Relaxed point defects in MgSc8Se2S14H6 (C2)

Each is one defect in a periodic cell, named by the atoms that it adds and removes. Nearby atoms may have rearranged, and its site needn't be the most stable one. Unless it was free, the lattice is the bulk crystal's, which may come from another functional.

One S vacancy (H12Mg2S27Sc16Se4, charge +2), loosely relaxed in r2SCAN:
61
Lattice="0 10.6338 0 10.8723 0 -0.0357 -0.1164 0 -10.8996" pbc="T T T"
S 4.095 1.373 -9.766
S 9.525 6.661 -9.777
S 6.747 4.043 -9.651
Sc 9.389 4.023 -9.73
Sc 3.915 9.383 -9.68
S 9.307 1.474 -9.487
Se 1.156 4.119 -9.53
Se 6.595 9.42 -9.488
Sc 6.743 1.412 -9.425
Sc 1.298 6.788 -9.397
S 3.873 6.809 -9.433
S 1.319 9.355 -9.438
H 3.332 2.25 -9.094
H 8.728 7.55 -9.146
H 1.765 2.28 -7.442
Sc 6.654 4.146 -7.215
H 7.533 7.549 -7.102
S 9.219 4.062 -7.023
S 3.791 9.382 -7.013
Sc 9.326 1.377 -6.924
S 6.827 1.701 -6.922
S 1.396 6.84 -6.887
Sc 3.873 6.783 -6.884
Sc 1.129 9.354 -6.824
S 1.096 1.381 -6.696
S 9.504 9.553 -6.66
H 10.007 5.093 -6.641
S 6.605 6.714 -6.622
S 4.301 4.338 -6.489
H 4.574 10.271 -6.379
H 0.688 4.923 -4.657
H 6.128 10.322 -4.582
S 9.693 1.382 -4.28
S 1.297 9.465 -4.265
S 4.272 6.668 -4.212
Sc 1.452 1.275 -4.078
S 3.958 1.63 -4.051
Sc 3.78 4.085 -4.057
S 9.287 6.874 -4.075
Sc 6.859 7.137 -4.058
Sc 9.699 9.391 -4.122
S 1.298 3.98 -3.926
S 7.013 9.61 -3.863
H 9.237 2.297 -3.361
H 3.836 7.544 -3.242
H 1.91 7.529 -1.92
H 7.535 2.226 -1.737
S 6.835 6.838 -1.559
Sc 9.415 6.792 -1.558
S 1.425 1.491 -1.504
Sc 3.979 1.482 -1.533
S 3.932 4.087 -1.527
S 9.415 9.362 -1.505
Se 9.522 4.118 -1.444
Se 4.16 9.467 -1.398
S 6.632 1.391 -1.169
Sc 1.306 4.043 -1.23
S 1.175 6.673 -1.184
Sc 6.819 9.419 -1.181
Mg 5.364 5.484 -0.09
Mg 0.006 0.075 -0.014

One Se vacancy (H12Mg2S28Sc16Se3, charge +2), relaxed in r2SCAN:
61
Lattice="0 10.6338 0 10.8723 0 -0.0357 -0.1164 0 -10.8996" pbc="T T T"
S 4.13 1.388 -9.721
Sc 8.997 4.114 -9.654
S 9.636 6.624 -9.705
Sc 4.045 9.418 -9.641
Se 6.684 9.403 -9.565
S 9.337 1.624 -9.483
S 6.576 4.036 -9.497
S 3.804 6.82 -9.503
Sc 6.744 1.393 -9.422
Sc 1.313 7.158 -9.434
S 1.376 9.568 -9.404
H 3.622 2.203 -8.767
H 9.133 7.41 -8.719
H 7.041 7.611 -7.564
H 2.068 2.295 -7.055
S 9.22 4.082 -7.075
S 1.332 6.869 -6.997
S 3.831 9.308 -6.996
Sc 9.322 1.407 -6.899
S 6.833 1.542 -6.934
Sc 3.838 6.641 -6.917
Sc 6.536 4.031 -6.834
S 4.029 4.156 -6.738
S 6.501 6.69 -6.734
Sc 1.199 9.396 -6.71
S 9.576 9.589 -6.7
S 1.141 1.399 -6.646
H 9.865 5.112 -6.491
H 4.654 10.104 -6.29
H 6.194 10.239 -4.607
H 0.567 4.937 -4.513
S 9.633 1.395 -4.28
S 6.652 4.225 -4.31
S 4.196 6.702 -4.295
Sc 4.176 4.056 -4.192
Sc 9.598 9.367 -4.157
S 1.244 9.461 -4.183
S 1.472 3.999 -4.146
Sc 6.872 6.699 -4.099
Sc 1.405 1.275 -4.031
S 3.89 1.566 -4.028
S 9.382 6.854 -4.036
S 6.954 9.339 -3.955
H 3.432 7.598 -3.637
H 9.002 2.309 -3.515
H 7.392 2.26 -1.885
Sc 1.421 4.093 -1.66
Sc 9.433 6.883 -1.56
H 2.185 7.483 -1.603
Sc 3.99 1.506 -1.545
S 3.934 4.106 -1.533
S 6.892 6.829 -1.513
S 9.425 9.413 -1.507
S 1.415 1.595 -1.438
Se 4.138 9.494 -1.357
Se 9.722 4.221 -1.261
Sc 6.799 9.4 -1.304
S 6.618 1.39 -1.211
S 1.234 6.639 -1.134
Mg 10.832 0.165 -0.053
Mg 5.375 5.497 -0.104

One Sc vacancy (H12Mg2S28Sc15Se4, charge -3), loosely relaxed in r2SCAN:
61
Lattice="0 10.6338 0 10.8723 0 -0.0357 -0.1164 0 -10.8996" pbc="T T T"
Mg 10.755 0.069 -10.93
S 4.149 1.419 -9.723
S 9.633 6.749 -9.713
Sc 4.027 9.406 -9.677
Se 6.644 9.573 -9.663
Sc 9.44 4.13 -9.63
S 9.375 1.544 -9.476
Se 1.243 4.143 -9.455
Sc 6.797 1.572 -9.441
S 6.831 4.121 -9.43
S 3.952 6.842 -9.443
S 1.387 9.417 -9.416
Sc 1.399 6.817 -9.341
H 3.364 2.301 -9.069
H 9.022 7.53 -8.802
H 6.674 6.937 -8.111
H 1.619 2.405 -7.461
S 6.844 1.546 -6.967
S 9.26 4.004 -6.971
S 3.863 9.35 -7.008
Sc 9.317 1.318 -6.89
S 1.456 6.922 -6.874
Sc 4.012 6.651 -6.79
S 6.617 6.729 -6.791
Sc 1.194 9.415 -6.769
S 9.565 9.498 -6.765
Sc 6.589 4.102 -6.667
S 4.078 4.176 -6.665
S 1.11 1.452 -6.647
H 4.727 10.131 -6.332
H 10.036 4.825 -6.24
S 9.577 1.417 -4.268
S 1.175 9.691 -4.258
H 6.779 0.157 -4.206
S 6.664 4.088 -4.235
S 4.049 6.805 -4.201
H 2.709 6.953 -4.17
Sc 9.514 9.261 -4.18
Sc 4.262 4.187 -4.104
H 0.524 5.057 -4.131
S 6.892 9.463 -4.05
Sc 1.368 1.498 -3.985
S 3.837 1.651 -3.986
S 9.679 6.864 -4.026
H 8.693 2.369 -3.902
S 1.486 4.131 -3.848
H 7.089 2.362 -2.109
H 2.15 7.511 -1.725
Sc 9.395 6.834 -1.633
Sc 4.009 1.487 -1.519
S 9.428 9.409 -1.525
S 1.43 1.534 -1.397
S 4.021 4.081 -1.419
S 6.908 6.868 -1.439
Sc 6.794 9.323 -1.439
Se 4.098 9.473 -1.385
Se 9.648 4.184 -1.323
S 6.645 1.415 -1.25
Sc 1.432 4.103 -1.19
S 1.242 6.727 -1.104
Mg 5.529 5.47 -0.041

One H vacancy (H11Mg2S28Sc16Se4, charge -1), loosely relaxed in r2SCAN:
61
Lattice="0 10.6338 0 10.8723 0 -0.0357 -0.1164 0 -10.8996" pbc="T T T"
Mg 10.705 0.134 -10.895
Mg 5.298 5.443 -10.898
S 4.098 1.398 -9.743
Sc 9.41 4.231 -9.687
S 9.5 6.722 -9.704
Sc 3.88 9.389 -9.721
Se 6.532 9.543 -9.564
Se 1.209 4.119 -9.521
S 3.811 6.838 -9.501
Sc 6.761 1.557 -9.413
S 9.313 1.574 -9.448
S 6.754 4.113 -9.435
Sc 1.134 6.794 -9.417
S 1.297 9.41 -9.434
H 3.189 2.336 -9.329
H 7.427 7.383 -7.5
H 1.757 2.306 -7.416
S 9.241 4.06 -7.006
Sc 3.864 6.701 -6.954
S 3.772 9.348 -7.048
Sc 9.297 1.402 -6.886
S 6.803 1.584 -6.912
S 1.378 6.878 -6.897
Sc 6.587 4.095 -6.799
Sc 1.118 9.371 -6.803
S 1.091 1.406 -6.668
S 4.092 4.244 -6.656
S 6.571 6.746 -6.694
S 9.506 9.58 -6.623
H 4.616 10.202 -6.446
H 9.968 4.95 -6.304
H 6.207 10.175 -4.617
H 0.693 4.903 -4.482
S 4.267 6.74 -4.307
S 1.268 9.525 -4.251
S 9.667 1.411 -4.242
S 6.689 4.207 -4.243
Sc 4.193 4.083 -4.113
Sc 9.643 9.357 -4.08
Sc 1.451 1.353 -4.04
S 3.948 1.576 -4.024
Sc 6.945 6.674 -4.044
S 1.529 4.022 -3.903
S 9.417 6.87 -3.947
S 6.981 9.339 -3.912
H 3.682 7.686 -3.538
H 9.208 2.375 -3.39
H 7.325 2.26 -1.985
H 2.029 7.542 -1.847
S 1.441 1.493 -1.457
Sc 4.014 1.484 -1.526
S 3.989 4.074 -1.482
S 6.853 6.836 -1.471
S 9.401 9.407 -1.468
Se 9.586 4.122 -1.415
Sc 9.441 6.799 -1.352
Se 4.117 9.455 -1.444
Sc 6.787 9.399 -1.258
S 6.654 1.408 -1.196
Sc 1.373 4.055 -1.241
S 1.216 6.693 -1.184

One interstitial S atom (H12Mg2S29Sc16Se4, charge -2), loosely relaxed in r2SCAN:
63
Lattice="0 10.6338 0 10.8723 0 -0.0357 -0.1164 0 -10.8996" pbc="T T T"
Mg 5.268 5.397 -10.88
S 3.927 1.317 -9.977
S 9.47 6.693 -9.751
Sc 9.248 4.022 -9.672
S 9.236 1.49 -9.594
Se 1.049 4.193 -9.556
Sc 3.857 9.347 -9.648
S 3.813 6.81 -9.467
S 1.26 9.401 -9.5
Se 6.54 9.477 -9.534
S 6.659 4.059 -9.356
Sc 1.248 6.846 -9.369
H 2.985 2.028 -9.324
Sc 6.539 1.484 -9.181
H 8.646 7.629 -9.227
H 3.467 2.132 -7.322
Sc 9.768 1.357 -7.076
S 4.816 1.95 -7.143
H 7.552 7.493 -7.086
S 3.854 9.47 -7.052
S 9.263 4.022 -6.996
H 4.717 0.572 -6.897
S 1.35 6.919 -6.903
Sc 3.851 7.02 -6.872
S 7.368 1.532 -6.776
H 10.143 5.031 -6.799
Sc 1.277 9.47 -6.795
S 9.618 9.496 -6.761
S 1.349 1.407 -6.733
Sc 6.512 3.94 -6.659
S 6.558 6.667 -6.669
S 4.054 4.634 -6.459
H 6.089 10.038 -4.69
H 0.643 4.951 -4.525
S 9.715 1.352 -4.352
Sc 1.426 1.358 -4.219
S 4.169 6.872 -4.177
Sc 9.636 9.343 -4.243
S 1.251 9.5 -4.215
S 3.914 1.689 -4.051
S 6.621 4.167 -4.124
Sc 6.826 6.646 -4.054
Sc 4.103 4.214 -3.998
S 9.331 6.835 -4.04
S 1.438 4.057 -3.905
S 6.959 9.328 -3.948
H 8.987 2.281 -3.698
H 3.925 7.825 -3.222
H 1.754 7.513 -2.055
H 7.361 2.253 -1.771
Sc 3.922 1.474 -1.629
S 9.361 9.372 -1.556
S 1.365 1.506 -1.549
Sc 9.369 6.788 -1.544
S 3.877 4.086 -1.412
Se 9.453 4.123 -1.412
S 6.805 6.833 -1.448
Se 4.12 9.439 -1.435
Sc 1.24 4.045 -1.267
Sc 6.759 9.426 -1.257
S 1.128 6.692 -1.188
S 6.555 1.412 -1.093
Mg 10.814 0.109 -0.122

One interstitial S atom (H12Mg2S29Sc16Se4, charge -1, atomic moments summing to 0.7 μB), loosely relaxed in r2SCAN:
63
Lattice="0 10.6338 0 10.8723 0 -0.0357 -0.1164 0 -10.8996" pbc="T T T"
Mg 5.276 5.407 -10.891
S 3.879 1.286 -9.961
S 9.469 6.689 -9.754
Sc 9.25 4.033 -9.678
S 9.232 1.492 -9.555
Se 1.049 4.16 -9.56
Sc 3.819 9.321 -9.632
S 3.809 6.793 -9.465
S 1.241 9.373 -9.491
Se 6.517 9.492 -9.538
H 2.943 2.048 -9.353
S 6.657 4.054 -9.362
Sc 1.243 6.812 -9.37
Sc 6.55 1.494 -9.225
H 8.67 7.62 -9.187
H 3.43 2.08 -7.263
S 4.803 1.903 -7.193
H 7.556 7.509 -7.097
S 3.824 9.436 -7.051
Sc 9.771 1.418 -7.037
S 9.271 4.053 -6.995
H 4.713 0.532 -6.928
S 1.348 6.891 -6.898
Sc 3.859 6.981 -6.873
S 7.331 1.54 -6.754
H 10.147 5.062 -6.78
Sc 1.255 9.438 -6.799
S 1.362 1.387 -6.745
Sc 6.553 3.984 -6.674
S 6.568 6.682 -6.671
S 9.598 9.546 -6.743
S 4.066 4.581 -6.486
H 6.083 10.069 -4.668
H 0.66 4.954 -4.535
S 9.716 1.374 -4.343
Sc 1.435 1.36 -4.204
S 4.182 6.857 -4.189
Sc 9.623 9.357 -4.216
S 1.242 9.502 -4.218
S 3.927 1.671 -4.069
S 6.629 4.174 -4.141
Sc 6.839 6.654 -4.052
Sc 4.11 4.21 -4.008
S 9.338 6.851 -4.042
S 6.952 9.334 -3.951
S 1.449 4.055 -3.915
H 9.023 2.334 -3.695
H 3.882 7.806 -3.256
H 1.762 7.508 -2.046
H 7.37 2.282 -1.758
Sc 3.944 1.5 -1.632
S 1.38 1.499 -1.548
S 6.813 6.841 -1.451
Sc 9.377 6.795 -1.546
S 9.368 9.38 -1.545
S 3.887 4.084 -1.421
Se 9.459 4.126 -1.409
Se 4.13 9.469 -1.419
Sc 1.248 4.044 -1.278
Sc 6.777 9.426 -1.275
S 1.133 6.682 -1.185
S 6.571 1.415 -1.1
Mg 10.815 0.12 -0.108

One interstitial Se atom (H12Mg2S28Sc16Se5, charge -2), loosely relaxed in r2SCAN:
63
Lattice="0 10.6338 0 10.8723 0 -0.0357 -0.1164 0 -10.8996" pbc="T T T"
Mg 10.685 0.068 -10.926
Mg 5.325 5.481 -10.817
S 9.486 6.674 -9.776
S 4.074 1.191 -9.698
Sc 9.268 4.026 -9.681
Sc 3.972 9.369 -9.667
Sc 6.636 1.332 -9.601
S 9.255 1.466 -9.45
S 6.709 3.999 -9.452
Se 1.003 4.206 -9.455
Se 6.66 9.309 -9.523
S 3.837 6.837 -9.384
Sc 1.273 6.864 -9.35
H 8.599 7.622 -9.368
S 1.28 9.395 -9.422
H 3.866 2.797 -8.799
S 3.939 3.794 -7.826
H 7.549 7.423 -7.337
S 3.732 9.659 -7.075
S 6.714 1.479 -6.952
H 3.125 3.115 -6.986
S 9.069 3.959 -7.003
Sc 9.263 1.283 -6.856
S 1.424 6.985 -6.866
Sc 6.444 3.945 -6.834
S 6.589 6.664 -6.768
Sc 3.889 7.161 -6.797
Sc 1.029 9.564 -6.78
S 9.423 9.437 -6.719
S 0.95 1.45 -6.529
H 4.681 10.457 -6.536
H 9.739 4.826 -6.221
Se 4.453 5.129 -5.314
H 1.365 4.841 -4.579
H 6.164 10.267 -4.437
S 4.136 7.786 -4.29
S 9.563 1.332 -4.186
H 4.161 9.13 -4.153
Sc 9.587 9.279 -4.168
S 1.182 9.406 -4.226
S 6.861 4.081 -4.056
Sc 6.513 6.739 -4.125
S 9.155 6.802 -4.07
Sc 1.377 1.216 -4.045
S 3.951 1.223 -3.879
S 6.994 9.339 -3.921
S 1.714 3.862 -3.729
Sc 4.37 3.528 -3.417
H 7.934 3.686 -3.316
H 8.648 1.507 -3.205
H 1.924 7.343 -2.02
Sc 9.351 6.711 -1.598
S 6.776 6.766 -1.515
S 9.413 9.285 -1.504
S 1.4 1.422 -1.426
Se 9.529 4.048 -1.396
S 6.63 1.29 -1.274
Se 4.1 9.215 -1.333
Sc 6.791 9.419 -1.251
Sc 4.059 1.142 -1.245
S 1.161 6.611 -1.181
S 3.943 3.883 -1.057
Sc 1.3 3.97 -1.124

One interstitial Mg atom (H12Mg3S28Sc16Se4, charge +2), loosely relaxed in r2SCAN:
63
Lattice="0 10.6338 0 10.8723 0 -0.0357 -0.1164 0 -10.8996" pbc="T T T"
Mg 5.294 5.421 -10.898
S 4.114 1.415 -9.759
S 9.538 6.758 -9.797
Sc 9.376 4.125 -9.723
Sc 3.893 9.448 -9.697
Se 6.62 9.467 -9.551
Sc 6.757 1.547 -9.508
S 9.31 1.558 -9.501
Se 1.156 4.181 -9.55
S 1.318 9.423 -9.455
S 6.749 4.092 -9.399
Sc 1.305 6.824 -9.444
S 3.888 6.894 -9.425
H 8.774 7.715 -9.218
H 3.391 2.291 -9.045
H 1.57 2.304 -7.61
H 7.632 6.649 -7.542
S 6.787 1.44 -6.95
S 9.158 4.062 -7.039
Sc 9.344 1.427 -6.938
Sc 3.771 6.626 -6.896
S 1.314 6.867 -6.924
Sc 1.073 9.344 -6.88
S 4.039 9.362 -6.945
Sc 6.502 3.997 -6.757
Mg 6.763 9.505 -6.824
S 1.121 1.374 -6.725
S 4.035 4.182 -6.66
S 6.597 6.82 -6.689
S 9.39 9.536 -6.741
H 9.904 4.795 -6.196
H 3.895 10.313 -6.003
H 0.868 4.924 -4.707
S 1.189 9.585 -4.359
S 9.641 1.461 -4.316
S 4.28 6.689 -4.331
S 6.684 4.115 -4.244
Sc 1.428 1.419 -4.078
Sc 4.161 4.012 -4.103
S 9.336 6.954 -4.087
S 6.851 9.38 -4.141
Sc 9.592 9.451 -4.121
H 5.888 10.367 -4.056
S 3.942 1.504 -4.044
Sc 6.894 6.558 -4.003
S 1.526 4.054 -3.935
H 8.927 2.386 -3.664
H 3.749 7.694 -3.58
H 7.445 2.257 -1.865
H 1.997 7.606 -1.89
Sc 9.464 6.827 -1.576
S 1.421 1.538 -1.51
Sc 3.975 1.507 -1.531
S 3.978 4.076 -1.495
S 6.874 6.822 -1.473
S 9.4 9.429 -1.538
Se 9.566 4.181 -1.433
Se 4.168 9.47 -1.388
S 6.633 1.367 -1.254
Sc 1.357 4.103 -1.273
Sc 6.83 9.363 -1.299
S 1.22 6.738 -1.212
Mg 10.86 0.15 -0.075

One interstitial Sc atom (H12Mg2S28Sc17Se4, charge +3), loosely relaxed in r2SCAN:
63
Lattice="0 10.6338 0 10.8723 0 -0.0357 -0.1164 0 -10.8996" pbc="T T T"
Mg 5.3 5.411 -10.865
S 9.562 6.753 -9.779
S 4.139 1.406 -9.709
Sc 9.415 4.129 -9.703
Sc 3.876 9.44 -9.65
Sc 6.775 1.567 -9.513
S 9.327 1.559 -9.47
Se 1.184 4.166 -9.529
Se 6.653 9.441 -9.487
S 6.774 4.09 -9.357
Sc 1.322 6.804 -9.432
S 3.904 6.89 -9.392
S 1.324 9.417 -9.412
H 8.828 7.697 -9.152
H 3.518 2.298 -8.9
H 1.533 2.245 -7.637
H 7.618 6.585 -7.524
S 9.15 4.077 -7.007
S 6.797 1.42 -6.914
Sc 9.397 1.477 -6.914
Sc 3.751 6.581 -6.87
S 1.305 6.854 -6.901
Sc 1.04 9.314 -6.859
S 4.102 9.337 -6.895
Sc 6.805 9.537 -6.857
S 1.144 1.336 -6.707
Sc 6.496 4.01 -6.728
S 6.598 6.832 -6.67
S 9.348 9.537 -6.719
S 4.039 4.144 -6.647
H 9.878 4.728 -6.08
H 3.849 10.271 -5.938
H 0.889 4.924 -4.711
S 9.646 1.458 -4.296
S 4.281 6.672 -4.307
S 1.176 9.581 -4.35
S 6.692 4.113 -4.232
Sc 4.164 3.997 -4.077
S 9.33 6.963 -4.061
S 6.83 9.383 -4.124
Sc 9.592 9.451 -4.053
Sc 1.44 1.423 -4.04
S 3.952 1.487 -4
Sc 6.891 6.549 -3.958
H 5.865 10.351 -4.025
S 1.535 4.047 -3.917
H 8.884 2.387 -3.673
H 3.713 7.655 -3.576
H 1.998 7.598 -1.896
H 7.558 2.22 -1.721
Sc 9.476 6.812 -1.551
S 1.434 1.539 -1.484
Sc 3.981 1.527 -1.487
S 3.988 4.08 -1.471
S 9.404 9.426 -1.492
Se 9.572 4.17 -1.406
S 6.882 6.82 -1.434
Sc 1.367 4.109 -1.256
Sc 6.847 9.347 -1.268
Se 4.203 9.486 -1.329
S 6.655 1.342 -1.228
S 1.232 6.742 -1.195
Mg 0.012 0.156 -0.011

One interstitial Sc atom (H12Mg2S28Sc17Se4, charge +2, atomic moments summing to 0.6 μB), relaxed in r2SCAN:
63
Lattice="0 10.6338 0 10.8723 0 -0.0357 -0.1164 0 -10.8996" pbc="T T T"
Mg 5.297 5.413 -10.874
S 9.555 6.741 -9.76
S 4.141 1.412 -9.713
Sc 9.402 4.104 -9.668
Sc 3.89 9.447 -9.649
S 9.329 1.54 -9.489
Sc 6.781 1.567 -9.48
Se 1.185 4.17 -9.524
Se 6.656 9.443 -9.505
S 6.765 4.104 -9.369
Sc 1.316 6.811 -9.414
S 3.901 6.89 -9.403
S 1.332 9.422 -9.415
H 8.824 7.682 -9.123
H 3.468 2.292 -8.934
H 1.629 2.261 -7.587
H 7.624 6.54 -7.498
S 9.164 4.053 -6.991
S 6.742 1.425 -6.899
Sc 9.348 1.446 -6.915
Sc 3.767 6.59 -6.876
S 1.32 6.87 -6.894
S 4.115 9.34 -6.909
Sc 6.839 9.55 -6.856
Sc 1.037 9.353 -6.847
S 1.107 1.366 -6.713
Sc 6.526 3.984 -6.743
S 4.045 4.153 -6.651
S 6.6 6.838 -6.667
S 9.373 9.492 -6.716
H 9.921 4.803 -6.165
H 3.832 10.287 -5.974
H 0.875 4.909 -4.714
S 9.641 1.442 -4.296
S 4.279 6.676 -4.307
S 1.199 9.564 -4.328
S 6.689 4.115 -4.224
Sc 1.43 1.414 -4.061
Sc 4.165 3.998 -4.093
S 6.844 9.387 -4.103
Sc 9.606 9.448 -4.069
H 5.887 10.364 -4.052
S 3.949 1.489 -4.007
Sc 6.891 6.551 -3.971
S 9.333 6.95 -4.048
S 1.532 4.045 -3.914
H 8.906 2.356 -3.619
H 3.706 7.657 -3.577
H 1.985 7.597 -1.886
H 7.525 2.232 -1.77
S 1.431 1.537 -1.491
Sc 3.981 1.523 -1.492
S 3.98 4.08 -1.477
Sc 9.46 6.812 -1.537
S 9.406 9.422 -1.496
Se 9.564 4.169 -1.388
S 6.872 6.829 -1.441
Sc 6.842 9.369 -1.271
Se 4.191 9.481 -1.34
S 6.653 1.363 -1.208
Sc 1.355 4.105 -1.249
S 1.22 6.74 -1.183
Mg 0.012 0.152 -0.014

One interstitial H atom (H13Mg2S28Sc16Se4, charge +1), loosely relaxed in r2SCAN:
63
Lattice="0 10.6338 0 10.8723 0 -0.0357 -0.1164 0 -10.8996" pbc="T T T"
S 4.09 1.395 -9.807
S 9.553 6.719 -9.766
Sc 3.915 9.403 -9.753
Sc 9.394 4.087 -9.697
Se 6.561 9.522 -9.647
Sc 6.734 1.547 -9.466
S 9.297 1.527 -9.494
Se 1.194 4.138 -9.51
S 6.78 4.103 -9.469
S 3.889 6.85 -9.499
S 1.308 9.397 -9.54
Sc 1.325 6.782 -9.415
H 3.218 2.295 -9.27
H 8.854 7.593 -9.034
H 1.72 2.419 -7.426
H 7.367 7.609 -7.353
S 3.821 9.417 -7.077
S 6.784 1.555 -6.963
S 9.233 4.054 -7.04
Sc 1.199 9.442 -7
Sc 9.283 1.419 -6.92
Sc 3.918 6.76 -6.927
S 1.42 6.966 -6.921
Sc 6.583 4.065 -6.835
S 1.075 1.471 -6.721
S 4.101 4.309 -6.668
S 6.578 6.733 -6.718
S 9.604 9.596 -6.626
H 4.605 10.389 -6.567
H 10.04 4.876 -6.344
H 6.327 10.183 -4.825
H 0.642 5.074 -4.416
S 9.606 1.417 -4.287
S 6.712 4.166 -4.279
S 4.272 6.742 -4.281
S 1.23 9.653 -4.33
Sc 1.395 1.62 -4.088
S 3.866 1.612 -4.084
Sc 4.214 4.113 -4.131
Sc 6.929 6.622 -4.104
Sc 9.496 9.362 -4.096
S 9.436 6.882 -4.046
S 6.913 9.311 -4.004
S 1.523 4.182 -3.909
H 9.053 2.371 -3.488
H 2.207 9.261 -3.485
H 3.87 7.658 -3.336
H 7.198 2.24 -2.141
H 2.135 7.6 -1.655
Sc 3.979 1.502 -1.586
S 1.409 1.54 -1.528
S 4 4.081 -1.505
Sc 9.432 6.837 -1.533
S 6.868 6.852 -1.536
Se 4.069 9.447 -1.495
S 9.385 9.419 -1.527
Se 9.614 4.196 -1.405
S 6.612 1.403 -1.27
Sc 6.753 9.412 -1.343
Sc 1.404 4.107 -1.232
S 1.218 6.723 -1.176
Mg 10.832 0.163 -0.088
Mg 5.453 5.434 -0.048

One interstitial H atom (H13Mg2S28Sc16Se4, charge -1), loosely relaxed in r2SCAN:
63
Lattice="0 10.6338 0 10.8723 0 -0.0357 -0.1164 0 -10.8996" pbc="T T T"
Mg 5.302 5.413 -10.904
Mg 10.639 0.052 -10.83
S 4.09 1.376 -9.727
Sc 9.417 4.218 -9.673
S 9.529 6.691 -9.694
Sc 3.883 9.361 -9.717
Se 6.512 9.559 -9.618
Se 1.211 4.114 -9.485
S 3.84 6.811 -9.491
H 9.542 9.093 -9.544
Sc 6.75 1.574 -9.429
S 9.305 1.613 -9.429
S 6.752 4.116 -9.413
Sc 1.176 6.78 -9.394
S 1.343 9.4 -9.413
H 9.154 9.736 -9.404
H 3.168 2.3 -9.299
H 7.521 7.226 -7.507
H 1.784 2.334 -7.317
S 9.22 4.045 -6.979
S 3.82 9.336 -7.037
Sc 9.287 1.399 -6.867
S 6.784 1.533 -6.925
Sc 3.888 6.683 -6.945
S 1.415 6.892 -6.874
Sc 6.563 4.044 -6.77
Sc 1.163 9.386 -6.775
S 6.597 6.696 -6.679
S 1.088 1.414 -6.63
S 4.075 4.221 -6.634
S 9.542 9.577 -6.611
H 4.708 10.217 -6.54
H 9.897 4.886 -6.182
H 6.217 10.043 -4.737
H 0.649 4.921 -4.379
S 4.29 6.707 -4.302
S 9.628 1.377 -4.229
S 6.675 4.14 -4.215
S 1.267 9.511 -4.223
Sc 4.166 4.054 -4.085
Sc 9.647 9.311 -4.086
Sc 1.405 1.34 -3.991
S 3.899 1.559 -4.001
Sc 6.967 6.609 -4.034
S 9.441 6.815 -3.952
S 6.982 9.28 -3.95
S 1.504 4.011 -3.871
H 3.745 7.683 -3.531
H 9.116 2.322 -3.391
H 7.142 2.241 -2.116
H 2.068 7.539 -1.774
Sc 3.97 1.44 -1.504
S 3.978 4.039 -1.46
S 6.856 6.814 -1.472
S 9.374 9.385 -1.504
S 1.399 1.461 -1.409
Se 9.583 4.117 -1.396
Sc 9.45 6.784 -1.353
Se 4.083 9.408 -1.449
Sc 6.75 9.384 -1.308
S 6.618 1.393 -1.228
Sc 1.365 4.031 -1.206
S 1.228 6.679 -1.161

S in place of one Mg atom (H12MgS29Sc16Se4, charge +2), loosely relaxed in r2SCAN:
62
Lattice="0 10.6338 0 10.8723 0 -0.0357 -0.1164 0 -10.8996" pbc="T T T"
Mg 5.319 5.427 -10.882
S 10.569 10.544 -10.743
S 4.017 1.396 -9.781
Sc 9.408 3.948 -9.755
S 9.511 6.541 -9.68
Sc 3.971 9.416 -9.684
Se 1.192 4.022 -9.583
S 6.812 4.007 -9.485
S 3.797 6.876 -9.476
S 0.923 9.37 -9.476
Se 6.547 9.417 -9.484
S 9.27 1.23 -9.449
Sc 6.598 1.448 -9.399
Sc 1.26 6.602 -9.377
H 3.44 2.292 -8.951
H 8.738 7.293 -8.875
H 1.517 2.238 -7.681
H 7.18 7.792 -7.33
S 9.309 3.899 -7.106
S 3.659 9.394 -7.08
S 6.84 1.593 -6.931
Sc 3.89 6.72 -6.885
S 1.361 6.882 -6.913
Sc 9.301 1.289 -6.788
Sc 6.645 4.12 -6.839
S 1.071 1.375 -6.736
S 4.153 4.275 -6.722
S 6.564 6.792 -6.667
Sc 1.066 9.364 -6.69
H 10.306 4.678 -6.643
S 9.438 9.445 -6.646
H 4.323 10.392 -6.457
H 0.944 5.044 -4.765
S 6.764 4.283 -4.298
S 4.253 6.783 -4.267
H 6.214 10.388 -4.295
S 9.672 1.449 -4.215
Sc 4.255 4.11 -4.169
Sc 9.609 9.474 -4.18
S 1.214 9.648 -4.234
Sc 1.553 1.519 -4.125
S 4.053 1.598 -4.118
S 1.594 4.145 -4.002
Sc 6.896 6.738 -4.024
S 9.395 7.025 -3.855
H 8.758 2.375 -3.822
S 7.021 9.421 -3.801
H 3.528 7.594 -3.473
H 7.574 2.208 -1.715
H 1.857 7.673 -1.743
S 1.551 1.637 -1.649
Sc 4.032 1.596 -1.619
S 4.038 4.148 -1.534
Sc 1.44 4.087 -1.359
Se 9.595 4.07 -1.449
Sc 9.403 6.654 -1.417
S 6.867 6.857 -1.425
Se 4.092 9.522 -1.377
S 6.665 1.376 -1.162
Sc 6.674 9.389 -1.2
S 1.161 6.702 -1.12
S 9.496 9.403 -1.098
